Relaxed surfaces of Zr3AsO (Cmcm)

Miller indices refer to the conventional cell with roughly a = 3.6 Å, b = 10.8 Å, c = 8.7 Å. A slab's termination, or an adsorbate's site, needn't be the most stable one. Unless it was free, the lattice is the bulk crystal's, which may come from another functional.

A (130) slab (10 As, 10 O and 30 Zr atoms), relaxed in r2SCAN:
50
Lattice="7.6797 0 0 0 8.4732 0 0 0 26.4606" pbc="T T F"
As 2.066 6.355 7.393
Zr 7.456 4.755 7.935
Zr 4.761 6.355 7.918
Zr 7.456 7.955 7.935
As 0.653 2.118 8.139
O 5.149 4.24 8.14
O 5.149 8.47 8.14
Zr 2.909 0.504 8.461
Zr 2.909 3.732 8.461
Zr 5.626 2.118 8.632
As 7.214 6.355 10.049
Zr 2.257 6.355 10.204
Zr 5.052 4.684 10.485
Zr 5.052 8.025 10.485
O 2.731 0.002 10.681
O 2.731 4.235 10.681
Zr 0.454 0.512 10.779
Zr 0.454 3.725 10.779
Zr 3.249 2.118 11.176
As 5.991 2.118 11.299
As 4.758 6.355 12.619
Zr 7.486 6.355 12.761
Zr 2.573 4.703 12.986
Zr 2.573 8.007 12.986
O 0.273 0 13.23
O 0.273 4.237 13.23
Zr 5.652 0.467 13.474
Zr 5.652 3.77 13.474
Zr 0.739 2.118 13.7
As 3.467 2.118 13.841
As 2.234 6.355 15.162
Zr 4.976 6.355 15.285
Zr 0.092 4.748 15.681
Zr 0.092 7.961 15.681
O 5.494 4.239 15.78
O 5.494 8.471 15.78
Zr 3.173 0.448 15.976
Zr 3.173 3.789 15.976
Zr 5.968 2.118 16.257
As 1.011 2.118 16.412
Zr 2.599 6.355 17.829
Zr 5.316 4.741 18
Zr 5.316 7.969 18
O 3.076 0.003 18.321
O 3.076 4.234 18.321
As 7.572 6.355 18.322
Zr 0.769 0.518 18.526
Zr 3.464 2.118 18.543
Zr 0.769 3.718 18.526
As 6.159 2.118 19.067

A (131) slab (10 As, 10 O and 30 Zr atoms), relaxed in r2SCAN with the first 19 atoms held:
50
Lattice="7.6797 0 0 2.469 8.851 0 0 0 26.5452" pbc="T T F"
O 5.211 7.372 11.353
Zr 2.878 7.756 11.698
Zr 3.211 0.418 12.398
Zr 5.074 3.088 12.502
As 5.938 0.372 12.552
O 2.742 2.577 12.577
As 7.226 4.782 12.602
Zr 8.089 2.066 12.652
Zr 2.273 4.736 12.756
Zr 5.074 6.249 13.456
O 2.742 6.633 13.802
Zr 8.089 7.017 14.147
Zr 3.211 8.53 14.847
O 7.952 1.837 15.026
Zr 2.605 2.349 14.951
As 5.938 8.483 15.001
Zr 5.62 1.326 15.101
As 4.757 4.043 15.051
Zr 7.483 3.996 15.205
As 3.385 1.993 7.55
O 7.712 4.032 7.635
As 4.594 6.255 7.6
Zr 0.707 1.951 7.709
Zr 2.331 4.6 7.686
Zr 5.494 3.606 7.96
Zr 7.292 6.121 8.082
Zr 2.272 7.709 8.575
O 7.652 8.044 8.953
Zr 5.351 8.509 9.167
Zr 5.657 1.093 9.848
As 0.761 1.065 10.147
Zr 7.57 3.787 10.078
Zr 2.917 2.811 10.215
O 5.211 3.3 10.18
As 2.012 5.553 10.155
Zr 4.735 5.477 10.291
Zr 7.5 7.005 11.044
Zr 2.591 5.435 16.012
O 7.992 5.906 16.215
Zr 5.634 6.349 16.692
Zr 8.488 7.806 17.185
Zr 7.861 1.718 17.293
O 5.61 1.078 17.429
Zr 3.316 0.627 17.459
Zr 5.106 3.218 17.554
As 3.48 7.964 17.678
As 2.405 3.188 18.094
Zr 7.76 4.769 18.164
O 5.581 5.062 18.559
Zr 3.507 5.551 18.817

A (132) slab (10 As, 10 O and 30 Zr atoms), relaxed in r2SCAN:
50
Lattice="7.6797 0 0 -2.7417 9.8982 0 0 0 25.1748" pbc="T T F"
As 3.346 1.615 7.555
Zr 0.674 1.478 7.727
Zr 4.547 8.325 7.949
O -0.018 3.59 8.159
Zr 5.47 3.08 8.327
Zr 2.245 4.071 8.342
O 2.4 8.559 8.379
As 4.547 5.636 8.53
Zr 0.161 8.871 8.628
Zr -0.439 5.584 9.028
Zr 5.666 0.265 9.662
Zr 2.353 6.922 9.823
As 0.761 0.089 9.903
Zr 2.893 1.769 10.348
O 5.205 2.325 10.421
O 0.016 7.265 10.389
Zr -0.124 2.785 10.473
Zr 5.366 7.483 10.791
Zr 4.709 4.384 11.05
As 1.989 4.45 10.973
Zr 0.451 8.827 11.866
As 3.189 8.72 11.987
Zr -0.158 5.679 12.174
Zr 0.406 0.44 12.566
O 2.742 0.982 12.587
Zr 5.077 1.524 12.609
O 5.211 5.931 12.587
Zr 2.9 6.183 13
As -0.447 3.142 13.188
Zr 2.29 3.035 13.309
Zr -1.968 7.478 14.125
As 0.752 7.411 14.202
Zr 5.055 4.379 14.383
Zr 2.866 9.077 14.702
Zr 2.59 0.195 14.827
O 2.725 4.597 14.786
O -2.464 9.537 14.754
As 4.722 1.874 15.271
Zr 0.389 4.94 15.352
Zr -0.182 1.699 15.513
Zr 3.18 6.278 16.147
Zr 2.581 2.991 16.547
As 5.875 6.226 16.645
O 0.342 3.303 16.796
Zr 0.497 7.791 16.833
Zr 4.952 8.782 16.848
O 2.759 8.272 17.016
Zr 5.874 3.537 17.226
Zr 4.81 0.486 17.447
As 2.137 0.349 17.62
